Relaxed surfaces of TiTe5 (Cmcm)

Miller indices refer to the conventional cell with roughly a = 3.9 Å, b = 15.4 Å, c = 13.7 Å. A slab's termination, or an adsorbate's site, needn't be the most stable one. Unless it was free, the lattice is the bulk crystal's, which may come from another functional.

A (021) slab with H added as an adsorbate (HTe80Ti16), relaxed in r2SCAN+D4 with the first 68 atoms held:
97
Lattice="7.8281 0 0 0 30.8991 0 0 0 27.6629" pbc="T T F"
Te 0 28.814 6.317
Te 3.914 28.814 6.317
Te 1.957 -0.002 6.605
Te 5.871 -0.002 6.605
Te 0 11.53 6.803
Te 3.914 11.53 6.803
Te 1.957 26.39 6.794
Te 5.871 26.39 6.794
Te 1.957 5.654 7.837
Te 5.871 5.654 7.837
Te 1.957 9.349 8.196
Te 5.871 9.349 8.196
Te 0 20.714 8.229
Te 3.914 20.714 8.229
Te 0 24.365 8.507
Te 3.914 24.365 8.507
Ti 1.957 12.111 8.752
Ti 5.871 12.111 8.752
Ti 0 27.282 8.768
Ti 3.914 27.282 8.768
Te 1.957 3.27 9.112
Te 5.871 3.27 9.112
Te 1.957 29.235 9.458
Te 5.871 29.235 9.458
Te 0 14.048 9.58
Te 3.914 14.048 9.58
Te 0 18.363 9.576
Te 3.914 18.363 9.576
Ti 0 5.227 9.889
Ti 3.914 5.227 9.889
Te 0 8.136 10.009
Te 3.914 8.136 10.009
Ti 1.957 20.344 10.288
Ti 5.871 20.344 10.288
Te 1.957 23.235 10.355
Te 5.871 23.235 10.355
Te 0 11.584 10.758
Te 3.914 11.584 10.758
Te 1.957 26.83 10.806
Te 5.871 26.83 10.806
Te 1.957 6.209 11.769
Te 5.871 6.209 11.769
Te 0 21.441 12.107
Te 3.914 21.441 12.107
Te 1.957 1.585 12.306
Te 5.871 1.585 12.306
Te 0 3.76 12.376
Te 3.914 3.76 12.376
Te 0 16.789 12.787
Te 3.914 16.789 12.787
Te 1.957 18.964 12.857
Te 5.871 18.964 12.857
Te 0 30.008 13.056
Te 3.914 30.008 13.056
Te 1.957 14.34 13.394
Te 5.871 14.34 13.394
Te 0 8.965 14.405
Te 3.914 8.965 14.405
Te 1.957 24.618 14.357
Te 5.871 24.618 14.357
Te 1.957 28.213 14.808
Te 5.871 28.213 14.808
Ti 1.957 0.205 14.875
Ti 5.871 0.205 14.875
Te 0 12.413 15.153
Te 3.914 12.413 15.153
Ti 0 15.322 15.274
Ti 3.914 15.322 15.274
Te 0 2.186 15.588
Te 3.914 2.186 15.588
Te 0.015 6.508 15.59
Te 3.899 6.508 15.59
Te 1.957 22.212 15.699
Te 5.871 22.212 15.7
Te 1.957 17.278 16.055
Te 5.871 17.277 16.065
Ti 5.871 8.399 16.368
Ti 0 24.164 16.391
Ti 3.914 24.164 16.391
Ti 1.957 8.451 16.453
Te 0 27.081 16.657
Te 3.914 27.081 16.657
Te 1.957 11.277 16.92
Te 0 30.734 16.932
Te 3.914 30.734 16.932
Te 5.871 11.085 17.085
Te 1.957 14.882 17.317
Te 5.871 14.877 17.312
H 1.957 7.333 17.742
Te 3.996 9.077 18.36
Te 7.746 9.077 18.36
Te 1.957 25.064 18.363
Te 5.871 25.065 18.362
Te 1.957 20.553 18.555
Te 5.871 20.554 18.554
Te 0 22.637 18.844
Te 3.914 22.637 18.844

A (021) slab with H added as an adsorbate (HTe80Ti16), relaxed in r2SCAN+D4 with the first 68 atoms held:
97
Lattice="7.8281 0 0 0 30.8991 0 0 0 27.6629" pbc="T T F"
Te 0 28.814 6.317
Te 3.914 28.814 6.317
Te 1.957 -0.002 6.605
Te 5.871 -0.002 6.605
Te 0 11.53 6.803
Te 3.914 11.53 6.803
Te 1.957 26.39 6.794
Te 5.871 26.39 6.794
Te 1.957 5.654 7.837
Te 5.871 5.654 7.837
Te 1.957 9.349 8.196
Te 5.871 9.349 8.196
Te 0 20.714 8.229
Te 3.914 20.714 8.229
Te 0 24.365 8.507
Te 3.914 24.365 8.507
Ti 1.957 12.111 8.752
Ti 5.871 12.111 8.752
Ti 0 27.282 8.768
Ti 3.914 27.282 8.768
Te 1.957 3.27 9.112
Te 5.871 3.27 9.112
Te 1.957 29.235 9.458
Te 5.871 29.235 9.458
Te 0 14.048 9.58
Te 3.914 14.048 9.58
Te 0 18.363 9.576
Te 3.914 18.363 9.576
Ti 0 5.227 9.889
Ti 3.914 5.227 9.889
Te 0 8.136 10.009
Te 3.914 8.136 10.009
Ti 1.957 20.344 10.288
Ti 5.871 20.344 10.288
Te 1.957 23.235 10.355
Te 5.871 23.235 10.355
Te 0 11.584 10.758
Te 3.914 11.584 10.758
Te 1.957 26.83 10.806
Te 5.871 26.83 10.806
Te 1.957 6.209 11.769
Te 5.871 6.209 11.769
Te 0 21.441 12.107
Te 3.914 21.441 12.107
Te 1.957 1.585 12.306
Te 5.871 1.585 12.306
Te 0 3.76 12.376
Te 3.914 3.76 12.376
Te 0 16.789 12.787
Te 3.914 16.789 12.787
Te 1.957 18.964 12.857
Te 5.871 18.964 12.857
Te 0 30.008 13.056
Te 3.914 30.008 13.056
Te 1.957 14.34 13.394
Te 5.871 14.34 13.394
Te 0 8.965 14.405
Te 3.914 8.965 14.405
Te 1.957 24.618 14.357
Te 5.871 24.618 14.357
Te 1.957 28.213 14.808
Te 5.871 28.213 14.808
Ti 1.957 0.205 14.875
Ti 5.871 0.205 14.875
Te 0 12.413 15.153
Te 3.914 12.413 15.153
Ti 0 15.322 15.274
Ti 3.914 15.322 15.274
Te 3.914 6.488 15.504
Te 0 2.175 15.605
Te 3.914 2.187 15.586
Te 1.957 22.211 15.7
Te 5.871 22.211 15.7
Te 1.962 17.279 16.058
Te 5.866 17.279 16.057
Ti 1.863 8.4 16.332
Ti 5.964 8.4 16.333
Te 0 6.183 16.418
Ti 0 24.162 16.391
Ti 3.914 24.163 16.392
Te 0 27.076 16.654
Te 3.914 27.08 16.656
Te 0 30.713 16.929
Te 3.914 30.737 16.934
Te 1.945 11.181 16.957
Te 5.883 11.18 16.958
Te 1.952 14.879 17.312
Te 5.876 14.88 17.312
H 0.004 5.726 18.035
Te 3.915 9.03 18.27
Te 0 9.158 18.358
Te 1.957 25.065 18.361
Te 5.871 25.065 18.361
Te 1.957 20.546 18.55
Te 5.871 20.546 18.55
Te 0 22.629 18.842
Te 3.914 22.628 18.842
